Relaxed structures: Sr2Rh5Zn5

One point defect at a time was put into Sr2Rh5Zn5: Zn vacancy (next to 4 Rh and 4 Zn); Rh vacancy (next to 3 Rh and 5 Zn); Ar interstitial. The perfect cell has 24 atoms. Its lattice was held, and the atoms relaxed.

Sr2Rh5Zn5 (Pmmm), relaxed in r2SCAN:
{"group": "Pmmm", "cell": {"a": 4.016, "b": 5.588, "c": 9.29}, "sites": [["Rh", "1d", 0.5, 0, 0.5], ["Rh", "4v", 0.5, 0.2535, 0.2465], ["Sr", "1a", 0, 0, 0], ["Sr", "1g", 0, 0.5, 0.5], ["Zn", "1f", 0.5, 0.5, 0], ["Zn", "2q", 0, 0, 0.3317], ["Zn", "2r", 0, 0.5, 0.1765]]}

A neutral Zn vacancy (next to 4 Rh and 4 Zn) in Sr2Rh5Zn5 (Pmmm), 24-atom cell, relaxed in r2SCAN:
{"group": "Fmmm", "cell": {"a": 8.033, "b": 11.176, "c": 18.579}, "sites": [["Rh", "8c", 0, 0.25, 0.25], ["Rh", "16m", 0, 0.1217, 0.1223], ["Rh", "16m", 0, 0.1237, 0.3725], ["Sr", "8d", 0.25, 0, 0.25], ["Sr", "8e", 0.25, 0.25, 0], ["Zn", "4a", 0, 0, 0], ["Zn", "16j", 0.25, 0.25, 0.1654], ["Zn", "16n", 0.2414, 0, 0.4141]]}

A neutral Zn vacancy (next to 4 Rh and 4 Zn) in Sr2Rh5Zn5 (Pmmm), 24-atom cell, relaxed in PBEsol:
{"group": "Fmmm", "cell": {"a": 8.038, "b": 11.049, "c": 18.407}, "sites": [["Rh", "8c", 0, 0.25, 0.25], ["Rh", "16m", 0, 0.1221, 0.1227], ["Rh", "16m", 0, 0.1237, 0.3728], ["Sr", "8d", 0.25, 0, 0.25], ["Sr", "8e", 0.25, 0.25, 0], ["Zn", "4a", 0, 0, 0], ["Zn", "16j", 0.25, 0.25, 0.1654], ["Zn", "16n", 0.2418, 0, 0.4145]]}

A neutral Rh vacancy (next to 3 Rh and 5 Zn) in Sr2Rh5Zn5 (Pmmm), 24-atom cell, relaxed in r2SCAN:
23
Lattice="-4.0164 5.5881 0 -4.0164 -5.5881 0 4.0164 0 9.2896" pbc="T T T"
Zn -2.008 2.778 0.006
Zn -3.978 -2.771 1.612
Zn -4.055 2.818 1.612
Rh -2.008 -1.353 2.185
Rh -2.008 1.404 2.286
Rh -2.008 4.107 2.35
Zn -4.06 -0.03 3.107
Zn 0.044 -0.03 3.107
Rh -2.008 0.001 4.638
Sr -3.995 -2.814 4.657
Sr -0.022 -2.814 4.657
Rh -2.008 5.48 4.681
Zn -4 0.016 6.212
Zn -0.017 0.016 6.212
Rh -2.008 4.166 6.943
Rh -2.008 -1.417 6.99
Rh -2.008 1.425 7.048
Rh 2.008 1.404 7.018
Zn -0.007 -2.792 7.668
Zn 0.007 2.796 7.668
Zn 2.008 -2.646 9.256
Sr -4.012 0.006 9.274
Sr -0.004 0.006 9.274

A neutral Rh vacancy (next to 3 Rh and 5 Zn) in Sr2Rh5Zn5 (Pmmm), 24-atom cell, relaxed in PBEsol:
23
Lattice="-4.0191 5.5246 0 -4.0191 -5.5246 0 4.0191 0 9.2033" pbc="T T T"
Zn -2.01 2.748 0.008
Zn -3.974 -2.753 1.602
Zn -4.065 2.771 1.602
Rh -2.01 -1.33 2.179
Rh -2.01 1.39 2.272
Rh -2.01 4.063 2.33
Zn -4.067 -0.013 3.07
Zn 0.048 -0.013 3.07
Sr -4.002 -2.771 4.617
Sr -0.017 -2.771 4.617
Rh -2.01 0.004 4.596
Rh -2.01 5.425 4.634
Zn -4.004 0.016 6.153
Zn -0.015 0.016 6.153
Rh -2.01 -1.401 6.92
Rh 2.01 1.387 6.942
Rh -2.01 4.116 6.873
Rh -2.01 1.406 6.971
Zn -0.007 -2.764 7.602
Zn 0.007 2.761 7.602
Zn 2.01 -2.629 9.179
Sr -4.021 -0.003 9.186
Sr 0.002 -0.003 9.186

A neutral Ar interstitial in Sr2Rh5Zn5 (Pmmm), 24-atom cell, relaxed in r2SCAN:
25
Lattice="-4.0164 5.5881 0 -4.0164 -5.5881 0 4.0164 0 9.2896" pbc="T T T"
Sr -4.016 -5.562 0.012
Zn -6.025 -2.767 0.014
Zn -2.008 -2.767 0.011
Sr -4.017 0.027 0.012
Zn -4.007 -2.768 1.68
Zn -4.026 2.82 1.68
Rh -6.025 -1.356 2.2
Rh -2.008 -1.319 2.157
Rh -6.025 1.372 2.158
Rh -2.008 1.409 2.202
Zn -4.016 0.026 3.103
Zn 0 0.026 3.103
Ar -2.008 -2.771 4.658
Rh -2.008 0.111 4.657
Sr -3.455 2.822 4.657
Sr -0.562 2.822 4.657
Rh -2.008 5.531 4.657
Zn -4.016 0.027 6.212
Zn 0 0.027 6.212
Rh 2.008 -1.357 7.113
Rh -2.008 1.409 7.113
Rh -2.008 -1.319 7.156
Rh 2.008 1.37 7.16
Zn -0.01 -2.768 7.634
Zn 0.01 2.82 7.634

A neutral Ar interstitial in Sr2Rh5Zn5 (Pmmm), 24-atom cell, relaxed in PBEsol:
25
Lattice="-4.0191 5.5246 0 -4.0191 -5.5246 0 4.0191 0 9.2033" pbc="T T T"
Sr -4.019 -5.498 0.012
Zn -6.029 -2.736 0.01
Zn -2.01 -2.737 0.015
Sr -4.019 0.026 0.012
Zn -4.01 -2.736 1.656
Zn -4.029 2.789 1.656
Rh -6.029 -1.34 2.189
Rh -2.01 -1.307 2.161
Rh -6.029 1.36 2.164
Rh -2.01 1.392 2.191
Zn -4.019 0.026 3.073
Zn 0 0.026 3.073
Ar -2.01 -2.738 4.613
Rh -2.01 0.104 4.614
Sr -3.467 2.789 4.614
Sr -0.552 2.789 4.614
Rh -2.01 5.473 4.614
Zn -4.019 0.026 6.155
Zn 0 0.026 6.155
Rh 2.01 -1.34 7.039
Rh -2.01 1.392 7.037
Rh -2.01 -1.307 7.065
Rh 2.01 1.359 7.065
Zn -0.009 -2.736 7.572
Zn 0.009 2.788 7.572
